Relaxed crystal structures

Sr3Cu4O8 (Ibam), relaxed in r2SCAN+U:
{"group": "Ibam", "cell": {"a": 10.951, "b": 6.854, "c": 10.951}, "sites": [["Sr", "4a", 0, 0, 0.25], ["Sr", "8f", 0.3375, 0, 0.25], ["Cu", "8j", 0.067, 0.2361, 0], ["Cu", "8j", 0.3149, 0.2153, 0], ["O", "16k", 0.1834, 0.1905, 0.119], ["O", "16k", 0.449, 0.2222, 0.1145]]}

SrCu2O4 (Ibam), relaxed in r2SCAN+U:
{"group": "Ibam", "cell": {"a": 5.295, "b": 6.562, "c": 11.077}, "sites": [["Sr", "4a", 0, 0, 0.25], ["Cu", "8j", 0.0375, 0.2648, 0], ["O", "16k", 0.286, 0.2312, 0.1117]]}

SrCu6O4 (Pban), relaxed in r2SCANh:
{"group": "Pban", "origin": 2, "cell": {"a": 5.414, "b": 9.188, "c": 6.607}, "sites": [["Sr", "2a", 0.25, 0.25, 0], ["Cu", "8m", 0.2522, -0.0113, 0.2942], ["Cu", "4h", 0.0002, 0.25, 0.5], ["O", "8m", 0.0122, 0.3671, 0.2696]]}

Sr2Cu2O5 (Pnma), relaxed in r2SCAN+U:
{"group": "Pnma", "cell": {"a": 14.218, "b": 10.712, "c": 6.917}, "sites": [["Sr", "8d", 0.4375, -0.0327, 0.2284], ["Sr", "8d", 0.6867, 0.9961, 0.2399], ["Cu", "4c", 0.9638, 0.25, 0.0633], ["Cu", "4c", 0.7738, 0.25, 0.9915], ["Cu", "4c", 0.1555, 0.25, 0.0427], ["Cu", "4c", 0.3519, 0.25, 0.9937], ["O", "8d", 0.8687, 0.1351, 0.045], ["O", "8d", 0.0598, 0.1326, 0.069], ["O", "8d", 0.694, 0.125, 0.9365], ["O", "8d", 0.2521, 0.1399, 0.0227], ["O", "8d", 0.4328, 0.1211, 0.9536]]}

Sr5Cu6O14 (P-1), relaxed in r2SCAN+U:
{"group": "P-1", "cell": {"a": 6.615, "b": 7.103, "c": 8.891, "alpha": 119.75, "beta": 83.84, "gamma": 86.33}, "sites": [["Sr", "1g", 0, 0.5, 0.5], ["Sr", "2i", 0.3605, 0.3224, 0.088], ["Sr", "2i", 0.8271, 0.1407, 0.7385], ["Cu", "2i", 0.1509, 0.9256, 0.8597], ["Cu", "2i", 0.4366, 0.8076, 0.5767], ["Cu", "2i", 0.7266, 0.6058, 0.2759], ["O", "2i", 0.1284, 0.054, 0.0979], ["O", "2i", 0.4282, 0.9301, 0.816], ["O", "2i", 0.1552, 0.8499, 0.6309], ["O", "2i", 0.7141, 0.7676, 0.5205], ["O", "2i", 0.4424, 0.672, 0.3403], ["O", "2i", 0.0026, 0.5568, 0.2476], ["O", "2i", 0.6973, 0.448, 0.0486]]}

SrCu6O4 (Pbcn), relaxed in r2SCAN+U:
{"group": "Pbcn", "cell": {"a": 6.509, "b": 18.735, "c": 5.344}, "sites": [["Sr", "4c", 0, 0.1203, 0.25], ["Cu", "8d", 0.4934, 0.127, -0.0038], ["Cu", "8d", 0.301, 0.9935, 0.2634], ["Cu", "8d", 0.2741, 0.2552, 0.2391], ["O", "8d", 0.2532, 0.1829, 0.0029], ["O", "8d", 0.2732, 0.0674, 0.4953]]}

SrCu10O6 (Aea2), relaxed in r2SCAN+U:
{"group": "Aea2", "cell": {"a": 18.091, "b": 19.087, "c": 5.555}, "sites": [["Sr", "8b", 0.8687, 0.6648, 0.2576], ["Cu", "8b", 0.88, 0.8337, -0.0009], ["Cu", "8b", 0.8722, 0.8373, 0.5027], ["Cu", "8b", 0.8704, 0.4949, -0.0024], ["Cu", "8b", 0.8796, 0.4961, 0.5051], ["Cu", "8b", 0.7427, 0.7732, 0.2663], ["Cu", "8b", 0.742, 0.558, 0.2354], ["Cu", "8b", 0.7502, 0.9152, 0.2502], ["Cu", "8b", 0.0062, 0.7579, 0.2481], ["Cu", "8b", 0.0093, 0.5711, 0.267], ["Cu", "8b", 0.0022, 0.5804, 0.744], ["O", "8b", 0.9338, 0.7496, 0.0128], ["O", "8b", 0.9347, 0.5793, 0.4962], ["O", "8b", 0.9315, 0.9169, 0.4978], ["O", "8b", 0.8147, 0.7571, 0.4987], ["O", "8b", 0.8141, 0.5754, 0.0048], ["O", "8b", 0.8201, 0.9148, -0.0002]]}

SrCu10O6 (Pnna), relaxed in r2SCAN+U:
{"group": "Pnna", "cell": {"a": 18.331, "b": 5.517, "c": 9.403}, "sites": [["Sr", "4d", 0.672, 0.25, 0.25], ["Cu", "8e", 0.5071, -0.0014, 0.2237], ["Cu", "8e", 0.3393, -0.0015, 0.2539], ["Cu", "8e", 0.7574, 0.2339, 0.537], ["Cu", "8e", 0.5734, 0.2634, 0.528], ["Cu", "8e", 0.5803, 0.7446, 0.5195], ["O", "4c", 0.25, 0, 0.6027], ["O", "4c", 0.25, 0, 0.1567], ["O", "8e", 0.5907, 0.4963, 0.3887], ["O", "8e", 0.4286, 0.0018, 0.351]]}

SrCu10O6 (P21/c), relaxed in r2SCAN+U:
{"group": "P2_1/c", "cell": {"a": 9.277, "b": 8.212, "c": 13.393, "beta": 110.22}, "sites": [["Sr", "4e", 0.877, 0.1229, 0.2449], ["Cu", "2a", 0, 0, 0], ["Cu", "2b", 0.5, 0, 0], ["Cu", "2c", 0, 0, 0.5], ["Cu", "2d", 0.5, 0, 0.5], ["Cu", "4e", 0.7592, 0.2473, -0.0055], ["Cu", "4e", 0.2387, 0.2561, -0.0079], ["Cu", "4e", 0.112, 0.2509, 0.1424], ["Cu", "4e", 0.5389, 0.253, 0.152], ["Cu", "4e", 0.7836, 0.4926, 0.1462], ["Cu", "4e", 0.3554, 0.4899, 0.1569], ["Cu", "4e", 0.5836, 0.7574, 0.1725], ["Cu", "4e", 0.334, -0.0125, 0.1696], ["O", "4e", 0.9294, 0.1345, 0.0818], ["O", "4e", 0.9125, 0.6057, 0.0899], ["O", "4e", 0.3887, 0.11, 0.0701], ["O", "4e", 0.4215, 0.6404, 0.0786], ["O", "4e", 0.7174, 0.3594, 0.2338], ["O", "4e", 0.7408, 0.8818, 0.2616]]}

SrCu10O6 (C222), relaxed in r2SCAN+U:
{"group": "C222", "cell": {"a": 5.498, "b": 6.235, "c": 13.998}, "sites": [["Sr", "2a", 0, 0, 0], ["Cu", "8l", -0.0176, 0.2753, 0.1879], ["Cu", "8l", 0.2485, 0.0004, 0.3404], ["Cu", "4h", 0, 0.2496, 0.5], ["O", "4k", 0.25, 0.25, 0.9068], ["O", "4k", 0.25, 0.25, 0.2682], ["O", "4k", 0.25, 0.25, 0.5877]]}

SrCu10O6 (C2), relaxed in r2SCAN+U:
{"group": "C2", "cell": {"a": 19.614, "b": 5.533, "c": 13.155, "beta": 92.27}, "sites": [["Sr", "2a", 0, -0.0092, 0], ["Sr", "4c", 0.0526, 0.4932, 0.2134], ["Cu", "4c", 0.1015, 0.2459, 0.4379], ["Cu", "4c", 0.1194, 0.7577, 0.4276], ["Cu", "4c", 0.165, 0.7496, 0.65], ["Cu", "4c", 0.1681, 0.2523, 0.6465], ["Cu", "4c", 0.2221, 0.2462, 0.8811], ["Cu", "4c", 0.2237, 0.7521, 0.8812], ["Cu", "4c", 0.9047, -0.0171, 0.1897], ["Cu", "4c", 0.8971, 0.5177, 0.1703], ["Cu", "4c", 0.8444, 0.0177, 0.9452], ["Cu", "4c", 0.8496, 0.4828, 0.9676], ["Cu", "4c", 0.963, 0.4859, 0.4107], ["Cu", "4c", 0.9655, 0.008, 0.3995], ["Cu", "4c", 0.7917, 0.5184, 0.7141], ["Cu", "4c", 0.8, -0.0023, 0.7236], ["Cu", "4c", 0.7498, 0.0014, 0.4986], ["O", "4c", 0.9619, 0.7486, 0.1413], ["O", "4c", 0.0895, 0.2496, 0.0722], ["O", "4c", 0.0209, 0.2555, 0.3572], ["O", "4c", 0.1395, 0.7478, 0.2915], ["O", "4c", 0.0895, 0.7545, 0.5599], ["O", "4c", 0.1868, 0.2511, 0.5084], ["O", "4c", 0.1497, 0.2484, 0.7846], ["O", "4c", 0.2397, 0.7493, 0.7418], ["O", "4c", 0.2068, 0.7503, 0.0204]]}
